Relaxed surfaces of Si2N4C (Aea2)

Miller indices refer to the conventional cell with roughly a = 5.4 Å, b = 13.8 Å, c = 4.8 Å. A slab's termination, or an adsorbate's site, needn't be the most stable one. Unless it was free, the lattice is the bulk crystal's, which may come from another functional.

A (100) slab (4 C, 16 N and 8 Si atoms), relaxed in r2SCAN+rVV10:
28
Lattice="4.8331 0 0 -2.4166 6.9664 0 0 0 23.239" pbc="T T F"
N 0.564 2.907 6.922
N 3.207 1.047 7.256
C 1.001 6.81 7.332
Si 3.903 2.543 7.384
N 1.134 5.628 7.395
Si 1.276 4.005 7.947
N 2.961 3.691 8.223
N 0.563 3.958 9.559
Si -1.118 4.305 9.681
N -1.416 5.967 9.858
C 1.059 0.172 10.154
N 1.059 1.345 10.432
Si 1.301 3 10.784
N 2.974 3.382 10.946
N 0.557 3.382 12.293
Si 3.718 3 12.455
N 3.475 1.345 12.807
C 3.476 0.172 13.085
N 1.001 5.967 13.381
Si 1.298 4.305 13.558
N 2.979 3.958 13.68
N 0.545 3.691 15.016
Si -1.141 4.005 15.292
N -1.283 5.628 15.844
Si 1.487 2.543 15.855
C -1.416 6.81 15.907
N 0.79 1.047 15.983
N 2.981 2.907 16.317

A (111) slab (6 C, 24 N and 12 Si atoms), relaxed in r2SCAN+rVV10 with the first 14 atoms held:
42
Lattice="7.2777 0 0 1.6048 7.1968 0 0 0 23.3408" pbc="T T F"
N 3.023 0.571 10.358
Si 1.633 1.594 10.371
N 2.119 3.147 10.826
Si 6.053 1.42 11.042
N 5.946 3.105 10.987
C 2.192 4.277 11.23
C 5.831 4.277 11.23
N 0.403 0.97 11.396
N 5.758 5.462 11.426
N 2.307 5.42 11.588
Si 5.272 7.04 11.783
N 5.057 0.743 12.269
Si 2.414 6.866 12.455
N 4.042 7.087 12.983
N 6.219 2.464 7.059
N 4.62 4.885 7.09
C 5.017 5.995 7.41
N 1.627 7.034 7.437
Si 4.936 3.303 7.504
N 5.369 7.112 7.661
C 1.661 5.903 7.821
Si 6.836 1.364 8.141
N 1.666 4.732 8.158
N 3.648 2.608 8.359
Si 2.114 3.27 8.716
N 1.035 1.985 8.813
Si 4.031 0.956 9.006
N 5.686 0.941 9.4
N 8.67 6.728 13.766
Si 5.69 0.508 13.921
N 2.43 4.258 14.365
N 6.075 2.057 14.474
C 2.622 3.085 14.613
Si 2.774 0.21 14.731
N 2.871 1.914 14.789
N 6.064 6.903 14.791
C 5.832 3.111 15.001
Si 2.079 5.772 15.23
N 5.59 4.2 15.481
Si 6.598 5.54 15.641
N 3.435 6.555 15.726
N 8.066 5.471 16.237

A (011) slab (6 C, 24 N and 12 Si atoms), relaxed in r2SCAN+rVV10 with the first 16 atoms held:
42
Lattice="5.4412 0 0 0 7.3736 0 0 0 26.9792" pbc="T T F"
Si 3.243 7.227 10.987
Si 0.522 1.119 11.426
N 0.126 2.741 11.687
C 0 3.86 12.109
N 5.315 5 12.471
N 3.399 7.005 12.684
N 0.679 0.242 12.896
Si 4.919 6.435 13.27
Si 2.198 0.327 13.709
N 2.595 1.949 13.97
C 2.721 3.068 14.392
N 2.846 4.208 14.754
N 4.763 6.213 14.967
N 2.042 6.824 15.179
Si 3.243 5.643 15.553
Si 0.522 6.909 15.992
Si 4.816 2.588 7.481
N 4.613 4.203 7.797
C 4.89 5.373 7.831
N 5.148 6.546 7.835
N 3.594 1.568 8.199
N 0.661 1.718 8.256
Si 4.917 0.566 8.757
Si 2.156 1.978 9.078
N 2.148 3.641 9.396
C 2.523 4.707 9.807
N 2.871 5.81 10.135
N 4.791 0.345 10.426
N 2.044 1.041 10.545
N 0.145 1.145 16.271
C 5.413 2.305 16.55
N 5.231 3.475 16.756
N 3.4 5.49 17.225
N 0.664 5.984 17.448
Si 4.89 4.806 17.799
Si 2.112 5.747 18.349
N 2.446 7.18 19.243
N 4.66 4.31 19.394
N 1.93 4.412 19.371
C 2.802 0.857 19.668
Si 3.25 3.504 19.671
N 3.188 1.918 20.154
